Relaxed structures from a DFT study of these cases:
- rutile TiO2 with 1 Zr for Ti in 8 formula units; stress-free
- anatase TiO2 with 1 Zr for Ti in 8 formula units; stress-free
- α-PbO2-type TiO2 with 1 Zr for Ti in 8 formula units; stress-free
- brookite TiO2 with 1 Zr for Ti in 8 formula units; stress-free

They can include metastable forms, forms that only their symmetry keeps from distorting, and reference structures, such as a clean host or a free molecule. Many lattices were held, and may come from another functional. Learned potentials proposed many of the starting structures, and made any amorphous part.

A crystal, started in the rutile structure (Ti7ZrO16), relaxed in PBEsol with the lattice free:
{"group": "C2/m", "cell": {"a": 13.626, "b": 6.509, "c": 6.599, "beta": 118.95}, "sites": [["O", "4i", 0.0002, 0.5, 0.6875], ["O", "4i", 0.0004, 0, 0.8069], ["O", "4i", 0.2486, 0.5, 0.9431], ["O", "4i", 0.2489, 0.5, 0.5555], ["O", "8j", 0.1227, 0.1951, 0.6217], ["O", "8j", 0.1351, 0.2994, 0.1357], ["Ti", "2c", 0, 0, 0.5], ["Ti", "4i", 0.126, 0.5, 0.6383], ["Ti", "4i", 0.126, 0, 0.1072], ["Ti", "4i", 0.2455, 0, 0.7204], ["Zr", "2b", 0, 0.5, 0]]}

A crystal, started in the rutile structure (Ti7ZrO16), relaxed in r2SCAN+rVV10 with the lattice free:
{"group": "C2/m", "cell": {"a": 13.657, "b": 6.503, "c": 6.579, "beta": 118.79}, "sites": [["O", "4i", 0.0003, 0.5, 0.3134], ["O", "4i", 0.0006, 0, 0.1942], ["O", "4i", 0.2487, 0.5, 0.5535], ["O", "4i", 0.2488, 0.5, 0.9428], ["O", "8j", 0.1228, 0.1951, 0.6237], ["O", "8j", 0.135, 0.2991, 0.1344], ["Ti", "2c", 0, 0, 0.5], ["Ti", "4i", 0.126, 0.5, 0.6156], ["Ti", "4i", 0.1263, 0, 0.1433], ["Ti", "4i", 0.2455, 0, 0.767], ["Zr", "2b", 0, 0.5, 0]]}

A crystal, started in the rutile structure (Ti7ZrO16), relaxed in LDA with the lattice free:
{"group": "C2/m", "cell": {"a": 13.516, "b": 6.461, "c": 6.519, "beta": 118.83}, "sites": [["O", "4i", 0.0002, 0, 0.1941], ["O", "4i", 0.0002, 0.5, 0.3132], ["O", "4i", 0.2489, 0.5, 0.9452], ["O", "4i", 0.2491, 0.5, 0.5551], ["O", "8j", 0.1226, 0.1956, 0.6224], ["O", "8j", 0.1353, 0.2989, 0.1355], ["Ti", "2c", 0, 0, 0.5], ["Ti", "4i", 0.126, 0, 0.1117], ["Ti", "4i", 0.1264, 0.5, 0.6351], ["Ti", "4i", 0.2453, 0, 0.7276], ["Zr", "2b", 0, 0.5, 0]]}

A crystal, started in the columbite structure (Ti7ZrO16), relaxed in PBEsol with the lattice free:
{"group": "C2", "cell": {"a": 9.207, "b": 11.04, "c": 4.913, "beta": 90.67}, "sites": [["O", "4c", 0.1114, 0.4442, 0.3317], ["O", "4c", 0.1142, 0.062, 0.8316], ["O", "4c", 0.1142, 0.5603, 0.8278], ["O", "4c", 0.1203, 0.9441, 0.3474], ["O", "4c", 0.1328, 0.191, 0.3347], ["O", "4c", 0.1332, 0.6943, 0.3162], ["O", "4c", 0.1333, 0.3105, 0.8349], ["O", "4c", 0.1486, 0.8033, 0.8132], ["Ti", "2a", 0, 0.4142, 0], ["Ti", "2b", 0, 0.09, 0.5], ["Ti", "2b", 0, 0.5942, 0.5], ["Ti", "4c", 0.2413, 0.3394, 0.5046], ["Ti", "4c", 0.2489, 0.1624, 0.0073], ["Zr", "2a", 0, 0.9055, 0]]}

A crystal, started in the columbite structure (Ti7ZrO16), loosely relaxed in r2SCAN+rVV10 with the lattice free:
{"group": "C2", "cell": {"a": 9.207, "b": 11.039, "c": 4.92, "beta": 90.71}, "sites": [["O", "4c", 0.1117, 0.4448, 0.3313], ["O", "4c", 0.1147, 0.0614, 0.8313], ["O", "4c", 0.1147, 0.56, 0.8271], ["O", "4c", 0.1207, 0.9443, 0.3469], ["O", "4c", 0.1322, 0.1913, 0.3347], ["O", "4c", 0.1326, 0.6951, 0.3147], ["O", "4c", 0.133, 0.3102, 0.835], ["O", "4c", 0.1486, 0.8028, 0.8115], ["Ti", "2a", 0, 0.4144, 0], ["Ti", "2b", 0, 0.0898, 0.5], ["Ti", "2b", 0, 0.5947, 0.5], ["Ti", "4c", 0.241, 0.3396, 0.5047], ["Ti", "4c", 0.2484, 0.1622, 0.0075], ["Zr", "2a", 0, 0.9043, 0]]}

A crystal, started in the columbite structure (Ti7ZrO16), loosely relaxed in LDA with the lattice free:
{"group": "C2", "cell": {"a": 9.146, "b": 10.919, "c": 4.877, "beta": 90.78}, "sites": [["O", "4c", 0.1112, 0.445, 0.3325], ["O", "4c", 0.114, 0.0613, 0.8319], ["O", "4c", 0.1141, 0.5599, 0.8277], ["O", "4c", 0.1203, 0.9447, 0.3474], ["O", "4c", 0.1327, 0.1914, 0.3354], ["O", "4c", 0.133, 0.6953, 0.3141], ["O", "4c", 0.1333, 0.31, 0.8364], ["O", "4c", 0.149, 0.8028, 0.8107], ["Ti", "2a", 0, 0.4154, 0], ["Ti", "2b", 0, 0.0889, 0.5], ["Ti", "2b", 0, 0.5944, 0.5], ["Ti", "4c", 0.2408, 0.3388, 0.5061], ["Ti", "4c", 0.2479, 0.1627, 0.0079], ["Zr", "2a", 0, 0.904, 0]]}

A crystal, started in the brookite structure (16 O, 7 Ti and 1 Zr atoms), relaxed in PBEsol with the lattice free:
24
Lattice="-0.0074 0.0282 5.1644 -0.0095 5.4814 0.03 -9.2794 0.0159 0.0132" pbc="T T T"
O -6.855 4.828 0.067
O -7.114 2.1 0.258
Ti -3.397 2.232 0.74
Ti -1.224 4.987 0.735
O -4.729 3.53 0.91
O -9.213 0.868 0.971
O -4.447 0.886 1.678
O -0.104 3.607 1.66
Ti -8.158 2.251 1.901
Zr -5.911 4.992 1.862
O -2.482 2.218 2.416
O -2.134 4.937 2.423
O -7.256 0.687 2.811
O -6.791 3.313 2.811
Ti -3.435 0.523 3.31
Ti -1.216 3.319 3.324
O -9.212 2.025 3.575
O -4.693 4.672 3.594
O -4.537 1.921 4.224
O -0.161 4.752 4.245
Ti -8.132 0.581 4.486
Ti -5.824 3.202 4.465
O -2.499 0.668 5
O -2.136 3.407 5.005

A crystal, started in the brookite structure (16 O, 7 Ti and 1 Zr atoms), loosely relaxed in r2SCAN+rVV10 with the lattice free:
24
Lattice="-0.007 0.0295 5.1693 -0.0082 5.4825 0.0314 -9.282 0.0138 0.0124" pbc="T T T"
O -6.863 4.816 0.067
O -7.109 2.086 0.26
Ti -3.398 2.236 0.743
Ti -1.223 4.99 0.739
O -4.725 3.535 0.907
O -9.217 0.87 0.97
O -4.448 0.894 1.682
O -0.098 3.613 1.665
Ti -8.159 2.252 1.902
Zr -5.91 4.998 1.859
O -2.477 2.211 2.421
O -2.138 4.931 2.425
O -7.254 0.692 2.816
O -6.796 3.316 2.813
Ti -3.434 0.525 3.316
Ti -1.217 3.32 3.33
O -9.217 2.02 3.575
O -4.69 4.669 3.595
O -4.542 1.916 4.233
O -0.158 4.75 4.253
Ti -8.135 0.578 4.486
Ti -5.827 3.202 4.466
O -2.493 0.676 5.003
O -2.139 3.415 5.009

A crystal, started in the brookite structure (16 O, 7 Ti and 1 Zr atoms), loosely relaxed in LDA with the lattice free:
24
Lattice="-0.0088 0.0301 5.1248 -0.0109 5.4319 0.032 -9.2103 0.0184 0.0157" pbc="T T T"
O -6.81 4.775 0.06
O -7.055 2.075 0.26
Ti -3.373 2.21 0.736
Ti -1.216 4.933 0.734
O -4.694 3.501 0.907
O -9.146 0.864 0.971
O -0.107 3.577 1.647
O -4.415 0.883 1.663
Zr -5.872 4.95 1.845
Ti -8.096 2.228 1.886
O -2.464 2.192 2.406
O -2.123 4.89 2.41
O -7.206 0.684 2.791
O -6.744 3.282 2.789
Ti -3.406 0.532 3.289
Ti -1.207 3.298 3.302
O -9.141 2.012 3.556
O -4.666 4.632 3.572
O -4.5 1.907 4.192
O -0.167 4.713 4.211
Ti -5.779 3.189 4.428
Ti -8.075 0.592 4.455
O -2.481 0.665 4.966
O -2.122 3.38 4.972
